Relaxed structures from a DFT study of an N dangling bond (backed by two Si) near the interface of Si3N4 on Si(001)

They can include metastable forms and reference structures, such as a clean host or a free molecule. Learned potentials proposed many of the starting structures, and made any amorphous part.

A reaction's end (H17N72Si163, net moment 1 μB), relaxed in r2SCAN:
252
Lattice="11.5491 0 0 0 11.5491 0 0.5542 0.4135 28.1478" pbc="T T T"
N 6.896 3.531 0.046
Si 6.558 8.95 0.017
N 11.441 5.017 0.145
N 6.571 10.64 0.129
H 0.084 6.009 0.237
N 4.057 3.93 0.467
N 4.165 0.226 0.577
Si 9.739 0.44 0.792
Si 9.718 8.468 0.945
Si 9.935 4.556 0.967
Si 2.504 3.447 1.139
Si 5.656 3.8 1.207
Si 2.557 11.52 1.232
Si 2.818 7.72 1.323
Si 5.653 11.413 1.407
Si 5.215 7.836 1.534
Si 9.973 2.362 2.224
Si 2.134 5.657 2.341
Si 9.768 6.393 2.382
Si 5.888 5.812 2.503
Si 9.641 10.181 2.496
Si 6.001 1.918 2.576
Si 2.17 9.631 2.576
Si 2.279 1.805 2.712
Si 5.718 9.673 2.926
Si 8.041 2.16 3.727
Si 0.191 6.048 3.693
Si 0.211 2.145 3.788
Si 7.874 6.052 3.77
Si 0.107 9.878 3.768
Si 3.972 5.772 3.887
Si 7.822 9.852 3.954
Si 4.157 1.928 4.058
Si 3.844 9.736 4.22
Si 0.184 4.109 5.115
Si 7.931 4.081 5.119
Si 0.169 7.92 5.146
Si 0.168 0.222 5.198
Si 7.898 0.272 5.231
Si 7.854 7.887 5.246
Si 4.05 3.928 5.303
Si 3.957 7.697 5.32
Si 4.011 0.119 5.498
Si 9.83 4.059 6.519
Si 9.812 0.179 6.604
Si 2.067 4.03 6.565
Si 6.024 4.031 6.562
Si 2.025 7.848 6.612
Si 5.934 7.841 6.603
Si 9.81 7.861 6.555
Si 2.016 0.203 6.69
Si 6.017 0.185 6.689
Si 9.813 2.151 7.92
Si 9.812 5.95 7.939
Si 5.978 2.147 7.982
Si 2.039 2.153 7.988
Si 2.056 5.932 7.961
Si 5.968 5.931 7.962
Si 2.07 9.769 7.976
Si 5.975 9.757 7.979
Si 9.809 9.77 7.955
Si 4.009 2.156 9.295
Si 7.91 2.151 9.318
Si 11.712 5.936 9.338
Si 4.009 5.959 9.287
Si 7.888 5.95 9.315
Si 7.887 9.739 9.343
Si 4.021 9.774 9.307
Si 11.687 2.152 9.351
Si 11.718 9.745 9.354
Si 4.017 0.186 10.593
Si 7.891 0.184 10.604
Si 11.717 0.177 10.627
Si 3.997 4.072 10.68
Si 7.879 4.066 10.716
Si 11.716 4.063 10.742
Si 4.015 7.848 10.7
Si 7.873 7.821 10.742
Si 11.729 7.821 10.749
Si 5.949 0.224 11.921
Si 2.105 0.206 11.957
Si 5.913 4.088 12.043
Si 9.798 11.672 11.966
Si 2.111 4.083 12.098
Si 9.797 4.075 12.092
Si 2.121 7.833 12.124
Si 5.917 7.83 12.101
Si 9.798 7.785 12.111
Si 5.88 2.128 13.31
Si 9.805 2.061 13.264
Si 2.074 9.858 13.331
Si 5.976 9.871 13.275
Si 2.146 2.105 13.35
Si 9.796 9.761 13.354
Si 2.142 5.934 13.604
Si 5.88 5.915 13.561
Si 9.803 5.92 13.595
Si 7.851 2.023 14.528
Si 11.728 2.026 14.591
Si 4.048 10.024 14.575
Si 7.861 9.739 14.678
Si 11.708 9.781 14.715
Si 4.025 2.199 14.793
Si 7.81 5.848 14.922
Si 11.764 5.927 14.989
Si 4.027 5.927 15.12
Si 7.855 11.722 15.921
Si 4.123 8.222 15.974
Si 11.639 11.73 16.019
Si 4.016 0.284 16.125
Si 7.87 3.743 16.075
Si 11.722 3.793 16.094
Si 7.774 7.868 16.148
Si 11.84 7.983 16.245
Si 3.999 3.806 16.581
H 9.611 9.795 17.11
Si 9.684 0.685 17.289
Si 9.802 3.159 17.282
Si 9.742 8.31 17.31
Si 2.363 8.682 17.399
Si 6.034 11.704 17.393
Si 1.992 11.79 17.404
Si 5.908 8.528 17.472
Si 6.18 3.219 17.648
Si 1.809 3.308 17.735
N 6.078 10.134 18.176
N 2.108 10.249 18.252
N 1.627 1.641 18.479
N 6.291 1.551 18.452
N 2.776 7.427 18.532
N 5.654 7.376 18.741
H 6.392 6.683 18.831
N 9.814 4.002 18.863
N 6.658 4.337 18.938
N 1.342 4.524 18.93
H 11.593 7.176 18.881
H 6.788 10.098 18.919
N 4.024 5.093 19.422
Si 4.178 6.828 19.413
N 11.132 9.902 19.431
Si 9.929 11.166 19.414
Si 1.36 7.324 19.531
Si 9.822 8.727 19.616
Si 8.236 4.073 19.668
Si 11.339 4.251 19.762
Si 1.246 10.149 19.796
Si 0.79 1.373 20.065
N 8.749 10.089 20.124
N 10.675 0.881 20.229
Si 6.434 1.688 20.222
Si 5.375 4.303 20.189
Si 2.48 4.882 20.265
H 10.058 1.657 20.445
N 1.639 8.724 20.529
N 7.842 2.624 20.606
N 5.121 2.703 20.694
N 0.518 2.935 20.66
N 1.75 6.322 20.803
N 1.599 11.534 20.807
H 4.006 10.249 20.872
N 9.296 7.767 20.972
N 8.406 5.057 21.074
H 6.12 8.634 21.076
N 4.152 7.168 21.18
N 10.961 5.074 21.262
N 6.009 0.562 21.504
Si 2.569 7.716 21.535
H 6.523 5.801 21.6
Si 8.355 9.216 21.604
N 5.787 5.11 21.656
Si 9.611 6.161 21.68
N 6.629 9.219 21.737
N 3.109 4.359 21.802
N 3.998 10.399 21.882
Si 8.316 3.6 21.988
Si 11.274 3.506 22.061
Si 4.895 1.796 22.155
Si 4.288 5.701 22.226
Si 2.663 11.473 22.239
Si 5.706 10.572 22.29
N 3.185 1.573 22.36
N 9.8 2.788 22.371
H 11.637 8.777 22.563
Si 2.515 3.107 22.848
H 11.034 11.577 22.805
N 11.322 7.946 23.048
N 2.383 8.086 23.102
N 0.834 2.989 23.212
N 8.979 9.54 23.228
N 9.267 6.431 23.398
N 8 3.814 23.696
N 5.452 2.035 23.814
Si 9.84 8.074 23.824
N 2.098 10.84 23.809
N 10.897 11.525 23.814
N 8.231 0.946 23.853
Si 9.118 2.42 23.892
N 4.229 5.933 23.919
Si 1.113 7.306 23.938
N 6.054 10.823 24.003
N 1.325 5.71 24.079
Si 9.238 11.081 24.169
H 4.412 7.908 24.267
Si 2.633 9.223 24.31
Si 6.597 0.883 24.437
N 3.091 3.527 24.382
Si 8.391 5.339 24.463
Si 2.743 5.218 24.724
N 4.281 8.823 24.694
Si 12.002 2.776 24.849
Si 0.806 11.549 24.772
N 7.04 6.302 24.889
Si 5.489 5.632 25.014
N 10.282 2.522 25.065
Si 4.473 2.806 25.065
N 1.4 8.403 25.32
Si 5.54 9.767 25.276
N 1.29 1.488 25.543
N 10.095 8.391 25.554
N 5.265 4.128 25.803
N 8.819 10.838 25.853
N 11.942 4.045 25.975
N 9.115 4.907 25.997
N 11.902 10.701 26.141
N 6.59 1.006 26.189
Si 10.3 3.736 26.237
Si 11.672 9.016 26.239
N 3.933 1.73 26.315
N 6.986 8.838 26.287
Si 8.824 9.222 26.341
Si 6.767 7.068 26.44
N 2.822 5.32 26.495
N 4.768 10.574 26.538
N 5.194 6.516 26.578
Si 2.311 1.72 26.934
Si 5.045 0.637 26.993
H 4.008 10.06 26.962
Si 8.012 11.932 27.02
Si 4.443 5.053 27.059
Si 1.432 4.573 27.168
H 10.132 3.275 27.624
Si 8.596 5.093 27.66
N 7.785 6.582 27.7
Si 12.018 11.055 27.811
N 9.046 1.304 27.922
N 2.077 3.173 27.962
H 2.98 8.317 28.044
N 11.612 9.235 28.024
N 2.045 11.879 27.999
H 7.777 2.974 28.123
H 8.385 7.312 28.071
N 8.845 9.004 28.059
